Relaxed structures from a DFT study of a Mo vacancy in a stack of amorphous Al2O3 between Mo(110) electrodes

They can include metastable forms and reference structures, such as a clean host or a free molecule. Learned potentials proposed many of the starting structures, and made any amorphous part.

A periodic cell (Al66Mo79O99), relaxed in r2SCAN:
244
Lattice="10.3305 0 0 -0.961 10.8722 0 0.2817 -0.5914 27.2371" pbc="T T T"
Mo 1.242 0.736 0.038
Mo 3.178 8.183 0.01
Mo 8.316 9.541 0.002
Mo 8.959 1.409 0.078
Mo 3.639 2.809 0.088
Mo 8.734 4.19 0.056
Mo 6.102 4.954 0.112
Mo 0.79 6.119 0.083
Mo 8.548 6.851 0.069
Mo 5.473 10.555 0.069
Mo 7.021 8.642 2.135
Mo 7.775 0.495 2.212
Mo 5.099 1.177 2.203
Mo 2.479 1.807 2.162
Mo -0.151 2.512 2.236
Mo 7.532 3.171 2.235
Mo 4.881 3.883 2.189
Mo 2.256 4.528 2.19
Mo -0.356 5.16 2.222
Mo 7.306 5.919 2.232
Mo 4.624 6.596 2.2
Mo 1.996 7.222 2.191
Mo -0.638 7.915 2.213
Mo 4.375 9.324 2.16
Mo 1.761 9.966 2.158
Mo -0.86 10.635 2.205
Mo 3.924 0.139 4.399
Mo 1.286 0.773 4.435
Mo 8.97 1.484 4.43
Mo 6.351 2.196 4.422
Mo 3.659 2.834 4.428
Mo 1.05 3.477 4.394
Mo 6.083 4.87 4.418
Mo 3.465 5.541 4.41
Mo 0.783 6.2 4.401
Mo 8.474 6.911 4.368
Mo 5.837 7.607 4.41
Mo 3.193 8.277 4.418
Mo 0.579 8.944 4.423
Mo 8.238 9.634 4.434
Mo 5.604 10.311 4.407
Mo -0.397 5.162 6.509
Mo 5.142 1.113 6.629
Mo -0.153 2.521 6.615
Mo 7.56 3.177 6.634
Mo 2.255 4.553 6.627
Mo 7.289 5.846 6.559
Mo 4.657 6.613 6.619
Mo 1.999 7.229 6.643
Mo -0.627 7.915 6.616
Mo 7.028 8.642 6.627
Mo 4.387 9.296 6.642
Mo -0.876 10.645 6.636
Mo 7.786 0.475 6.658
Mo 2.495 1.814 6.676
Mo 4.904 3.846 6.68
Mo 1.761 9.943 6.67
Mo 8.517 6.84 8.61
Mo 3.366 5.46 8.731
Mo 5.801 7.551 8.729
Mo 3.901 0.092 8.817
Mo 9.159 1.444 8.793
Mo 3.739 2.771 8.814
Mo 8.797 4.229 8.818
Mo 0.519 8.967 8.781
Mo 1.361 0.723 8.893
Mo 6.291 2.111 8.902
Mo 0.969 3.629 8.854
Mo 5.989 4.94 8.883
Mo 0.684 6.259 8.89
Mo 3.177 8.13 8.851
Mo 5.649 10.392 8.902
Mo 8.257 9.608 8.957
O 7.21 3.705 9.964
O 2.711 4.045 10.221
O 9.808 3.049 10.26
O 1.359 7.696 10.395
O 4.388 7.748 10.73
O 3.987 -0.222 11.022
Al 7.825 0.537 11.046
O 1.177 1.013 11.018
Al 8.318 7.729 11.017
Al 4.984 1.401 11.138
Al 9.475 10.435 11.139
O 5.537 4.963 11.181
Al 4.446 9.508 11.151
Al 5.35 6.598 11.631
Al 6.945 3.976 11.728
O 3.462 1.982 11.889
O 7.98 2.204 11.895
Al 2.609 3.475 11.884
Al 2.542 0.364 11.976
O 6.962 7.247 12.045
O 8.547 4.721 12.136
Al 0.822 8.022 12.073
Al 9.587 3.21 12.16
O 0.498 9.731 12.16
O 9.074 -0.107 12.299
O 9.539 7.313 12.36
O 0.972 3.669 12.537
O 5.88 1.039 12.734
O 4.053 9.407 12.93
O 4.902 6.901 13.344
O 6.291 3.52 13.365
O 3.271 4.174 13.392
Al 8.985 5.894 13.358
O 1.856 7.6 13.514
Al 7.396 2.091 13.617
O 3.01 0.235 13.739
Al 4.815 0.14 13.808
Al 6.609 7.391 13.805
Al 3.605 7.992 13.83
O 9.046 2.893 13.987
Al 7.919 10.363 13.996
Al 1.594 4.336 14.189
Al 4.781 3.744 14.276
O 0.138 5.588 14.266
O 7.005 8.953 14.259
O 7.635 6.128 14.511
O 7.752 0.712 14.708
O 10.444 -0.29 14.902
Al 1.166 6.816 15.046
Al 1.904 -0.113 15.073
O 4.597 2.259 15.188
O 1.03 3.131 15.287
O 5.19 5.122 15.344
O 4.388 10.452 15.35
O 2.395 5.598 15.361
O 3.808 7.873 15.585
Al 9.57 3.281 15.678
O 1.67 9.348 15.873
Al 3.93 6.141 16.037
Al 6.927 -0.077 16.135
Al 6.835 5.368 16.133
O 7.909 3.851 16.231
O 2.076 1.148 16.28
Al 9.882 -0.025 16.599
Al 3.749 1.645 16.574
Al 3.519 9.465 16.635
O 0.447 7.089 16.66
O 7.461 9.915 16.7
O 9.764 1.748 16.887
O 6.733 6.915 17.011
Al 1.371 2.713 17.087
O 0.21 4.161 17.243
O 6.787 1.263 17.305
Al 0.847 8.672 17.385
O 5.2 9.544 17.547
O 4.245 0.286 17.551
Al 6.997 2.988 17.611
Al 6.723 8.533 17.627
O -0.281 10.02 17.596
O 3.134 2.906 17.711
O 6.02 4.421 17.694
O 4.02 6.198 17.741
Al 0.388 5.74 17.91
O 2.608 8.674 18.089
Al 5.707 0.337 18.644
Al 9.518 1.933 18.681
O 8.271 3.157 18.906
Al 5.29 5.525 18.877
O 1.722 6.2 18.998
Al 3.245 7.195 18.995
O 0.839 2.347 19.092
O 9.369 0.278 19.201
O 9.504 5.945 19.16
O 0.35 8.433 19.19
O 5.522 2.156 19.279
Al 3.944 2.945 19.289
O 7.334 8.573 19.312
Al -0.565 9.948 19.446
Al 2.192 9.657 19.642
Al 8.372 4.756 19.698
O 4.94 7.164 19.755
O 3.953 4.61 19.859
O 3.749 10.301 19.947
O 1.872 -0.063 20.043
O 6.919 0.301 20.056
O 6.697 5.247 20.081
Al 0.801 7.042 20.315
Al 7.388 10.148 20.376
Al 1.552 1.613 20.531
Al 6.434 7.637 20.634
O 2.35 8.167 20.595
O 3.218 2.128 20.715
Al 6.489 1.886 20.897
O 9.027 9.838 21.159
O 9.109 4.591 21.356
Al 3.214 5.035 21.434
Al 4.724 10.09 21.404
O 8.089 2.056 21.508
O 6.272 9.19 21.472
O 5.616 3.304 21.647
O -0.36 7.469 21.63
O 1.904 6.144 21.684
Al 6.161 4.991 21.925
O 0.553 2.045 21.982
O 7.267 6.631 21.96
Al 9.33 2.994 22.134
O 5.393 0.86 22.174
O 4.595 5.865 22.155
Al 8.974 6.164 22.155
Al 4.178 2.432 22.275
Al 2.63 7.727 22.374
O 3.895 8.969 22.513
O 2.923 3.747 22.6
Al -0.468 9.077 22.591
O 1.367 -0.277 23.444
O 1.213 8.312 23.501
Al 0.668 1.323 23.676
O 8.387 8.883 23.656
O 9.25 3.499 23.823
O 6.156 4.737 23.779
O 8.914 6.155 23.901
O 4.372 2.181 24.047
Al 4.771 5.989 23.968
O 5.843 7.421 24.04
O 5.746 10.24 24.002
Al 5.487 0.72 24.088
O 9.282 0.954 24.071
O 3.313 7.146 24.088
Al 7.589 7.331 24.168
Al 4.603 8.789 24.215
Al 2.363 3.947 24.295
Al 7.476 10.287 24.258
O 1.154 5.306 24.464
O 6.715 1.973 24.727
O 1.467 2.491 24.732
Al 1.504 9.819 24.724
O 3.305 10.256 24.709
Al 5.475 3.43 24.869
O 3.893 4.673 24.925
Al 9.732 4.887 24.917
Al 1.657 7.027 24.894
Al 8.456 2.355 24.993
O 7.749 7.435 25.967
O 4.919 8.475 26.047
O 7.506 10.157 26.015
Mo 4.166 -0.369 27.12
Mo 1.276 2.801 27.066
Mo 3.749 4.986 27.132
Mo 6.581 1.712 27.208
Mo 6.086 7.038 27.214
Mo 0.872 8.385 27.161
